Relaxed surfaces of In2ZnSnN4 (Pmn21)

Miller indices refer to the conventional cell with roughly a = 6.9 Å, b = 6.0 Å, c = 5.6 Å. A slab's termination, or an adsorbate's site, needn't be the most stable one. Unless it was free, the lattice is the bulk crystal's, which may come from another functional.

A (110) slab (12 In, 24 N, 6 Sn and 6 Zn atoms), relaxed in r2SCAN:
48
Lattice="5.598 0 0 0 9.1548 0 0 0 27.1601" pbc="T T F"
N 0.805 2.006 7.153
Zn 2.672 1.767 7.483
N 3.44 9.135 7.581
In 5.489 0.224 7.682
N 0.655 5.196 8.316
In 2.715 5.157 8.502
N 3.56 3.232 8.575
Sn 0.046 3.264 8.559
Sn 2.81 8.495 9.413
N 0.741 8.522 9.461
In 0.018 6.549 9.821
N 3.457 6.572 9.875
N 0.634 2.57 10.49
In 2.809 2.569 10.553
N 3.557 0.595 10.898
Zn 0.015 0.651 10.933
Zn 2.804 5.891 11.749
N 0.76 5.928 11.754
In 0.02 3.93 12.043
N 3.441 3.954 12.088
N 0.639 9.121 12.783
In 2.811 9.145 12.815
Sn 0.009 7.182 13.197
N 3.535 7.155 13.176
N 0.736 3.319 13.984
Sn 2.808 3.292 13.963
In 0.012 1.329 14.345
N 3.438 1.353 14.377
N 0.642 6.52 15.072
In 2.819 6.544 15.117
N 3.559 4.546 15.406
Zn 0.005 4.582 15.411
Zn 2.814 0.668 16.227
N 0.758 0.724 16.262
In 0.01 7.905 16.607
N 3.433 7.904 16.671
N 0.658 3.902 17.285
In 2.817 3.925 17.339
Sn 0.011 1.979 17.747
N 3.54 1.952 17.699
N 0.761 7.242 18.585
Sn 2.845 7.21 18.601
In 5.514 5.317 18.658
N 3.454 5.278 18.845
In 2.69 1.095 19.478
N 0.641 1.339 19.579
Zn 5.471 8.707 19.677
N 3.604 8.468 20.007

A (010) slab (8 In, 16 N, 4 Sn and 4 Zn atoms), relaxed in r2SCAN:
32
Lattice="5.598 0 0 0 6.9154 0 0 0 24.3084" pbc="T T F"
N 3.415 1.755 7.214
N 3.415 5.16 7.214
In 5.451 1.739 7.426
In 5.451 5.176 7.426
Sn 2.834 0 8.075
Zn 2.826 3.458 8.072
N 0.765 0 8.196
N 0.79 3.458 8.23
N 3.561 0 10.069
N 3.557 3.458 10.105
Zn 0.002 0 10.192
Sn 0.021 3.458 10.194
N 0.662 1.717 11.108
In 2.838 1.716 11.106
N 0.662 5.198 11.108
In 2.838 5.199 11.106
In 0.039 1.741 13.202
N 3.461 1.741 13.2
In 0.039 5.174 13.202
N 3.461 5.175 13.2
Sn 2.82 0 14.114
Zn 2.801 3.458 14.117
N 0.758 0 14.204
N 0.762 3.458 14.24
N 3.589 0 16.078
N 3.564 3.458 16.113
Zn 0.027 0 16.237
Sn 0.035 3.458 16.233
In 2.652 1.719 16.882
In 2.652 5.197 16.882
N 0.616 1.702 17.094
N 0.616 5.213 17.094

A (230) slab (24 In, 48 N, 12 Sn and 12 Zn atoms), relaxed in r2SCAN:
96
Lattice="5.598 0 0 0 23.9656 0 0 0 26.4352" pbc="T T F"
N 0.813 2.494 7.116
N 3.448 0.426 7.191
In 5.488 0.654 7.32
Zn 2.676 2.185 7.409
Sn 0.048 3.488 8.715
N 3.563 3.457 8.73
N 0.651 5.438 8.811
N 3.433 9.558 8.845
Sn 2.84 23.327 8.829
N 0.807 11.626 8.909
N 0.768 23.424 8.885
In 2.71 5.36 8.988
In 5.48 9.777 9.011
N 3.433 21.389 9.017
Zn 2.678 11.327 9.173
In 5.471 21.55 9.17
N 3.562 0.416 10.531
N 0.643 2.443 10.479
In 2.819 2.413 10.536
In 0.014 6.522 10.523
Sn 2.804 8.527 10.491
N 3.558 12.53 10.548
Sn 0.044 12.563 10.542
Zn 0.018 0.492 10.604
N 3.45 6.546 10.571
N 0.734 8.538 10.553
Zn 2.829 20.388 10.626
N 0.652 14.505 10.713
N 3.413 18.463 10.736
N 0.789 20.469 10.756
In 2.714 14.428 10.887
In 5.455 18.58 10.935
Zn 0.007 9.505 12.235
N 3.554 9.457 12.196
In 0.041 3.51 12.257
N 3.454 3.532 12.293
N 0.755 5.543 12.291
Zn 2.795 5.499 12.254
N 0.632 11.474 12.289
N 0.661 23.44 12.307
In 2.843 23.435 12.316
In 2.815 11.465 12.355
Sn 2.812 17.525 12.437
N 3.552 21.413 12.385
Sn 0.022 21.472 12.447
In 0.01 15.495 12.479
N 3.449 15.537 12.522
N 0.746 17.509 12.523
N 3.545 6.467 13.912
N 0.65 8.439 13.913
Sn 2.821 2.503 13.988
Sn 0.013 6.45 13.998
In 2.809 8.481 13.956
In 0.044 0.541 14.119
N 3.46 0.536 14.128
N 0.753 2.563 14.05
In 0.016 12.511 14.08
N 3.431 12.501 14.146
N 3.554 18.433 14.144
N 0.655 20.443 14.142
N 0.755 14.519 14.24
Zn 2.806 14.47 14.2
Zn 5.594 18.477 14.181
In 2.84 20.465 14.179
In 2.656 5.395 15.5
In 5.513 9.548 15.548
N 3.588 3.507 15.679
N 0.614 5.512 15.7
N 3.451 9.471 15.722
Zn 0.03 3.588 15.81
Zn 2.817 23.483 15.831
N 0.759 11.446 15.888
Sn 2.843 11.413 15.893
Sn 0.005 15.448 15.944
N 3.533 15.438 15.883
N 0.651 17.43 15.864
In 2.813 17.454 15.912
In 0.02 21.563 15.899
N 0.763 23.56 15.904
N 3.442 21.532 15.956
In 2.672 2.426 17.265
Zn 5.477 12.649 17.262
N 0.634 2.586 17.418
In 2.681 14.199 17.424
In 5.509 18.616 17.447
N 3.606 12.35 17.526
Sn 0.041 0.648 17.606
N 3.567 0.552 17.551
N 0.634 14.417 17.591
N 3.45 18.538 17.624
N 0.764 20.518 17.706
Sn 2.847 20.487 17.721
Zn 5.475 21.791 19.026
In 2.69 23.322 19.115
N 0.649 23.549 19.245
N 3.612 21.481 19.32

A (210) slab (16 In, 32 N, 8 Sn and 8 Zn atoms), relaxed in r2SCAN:
64
Lattice="5.598 0 0 0 13.8482 0 0 0 24.3825" pbc="T T F"
N 0.624 5.988 7.21
N 0.801 9.565 7.2
N 0.634 12.915 7.242
N 0.703 2.661 7.254
In 2.647 6.065 7.382
In 2.682 12.943 7.431
Sn 2.653 2.628 7.465
Zn 2.659 9.508 7.588
In 0.019 0.876 8.135
N 3.599 4.291 8.148
Zn 0.032 4.357 8.082
In 0.044 7.808 8.066
Sn 0.042 11.165 8.132
N 3.467 0.901 8.21
N 3.563 11.191 8.17
N 3.485 7.83 8.253
N 0.754 0.908 10.205
N 0.654 4.266 10.174
In 2.814 4.33 10.237
Sn 2.808 7.809 10.248
N 0.745 7.855 10.206
N 0.639 11.198 10.177
In 2.803 11.221 10.247
Zn 2.787 0.869 10.274
N 3.539 2.538 11.158
Sn 0.02 2.569 11.163
In 0.041 6.085 11.157
N 3.468 6.107 11.228
Zn 0.035 9.502 11.158
N 3.579 9.47 11.185
In 0.021 12.99 11.173
N 3.442 13.038 11.22
N 0.643 2.537 13.163
In 2.82 2.585 13.209
N 0.78 6.105 13.197
Zn 2.834 6.073 13.225
N 0.669 9.468 13.154
In 2.84 9.49 13.225
N 0.74 13.037 13.225
Sn 2.819 13.006 13.219
Zn 5.586 0.857 14.108
In 0.004 4.354 14.135
Sn 0.009 7.765 14.134
In 0.015 11.245 14.146
N 3.553 0.819 14.177
N 3.438 4.377 14.206
N 3.544 7.72 14.177
N 3.453 11.309 14.208
N 0.686 7.745 16.13
N 0.668 0.826 16.172
In 2.818 0.851 16.248
N 0.764 4.384 16.212
N 0.8 11.284 16.235
Sn 2.841 4.41 16.25
In 2.843 7.767 16.316
Zn 2.831 11.218 16.301
Zn 5.458 6.067 16.794
Sn 5.452 12.947 16.918
In 5.481 2.632 16.951
In 5.446 9.51 17.001
N 3.433 2.66 17.14
N 3.502 12.914 17.128
N 3.6 6.01 17.183
N 3.423 9.587 17.172
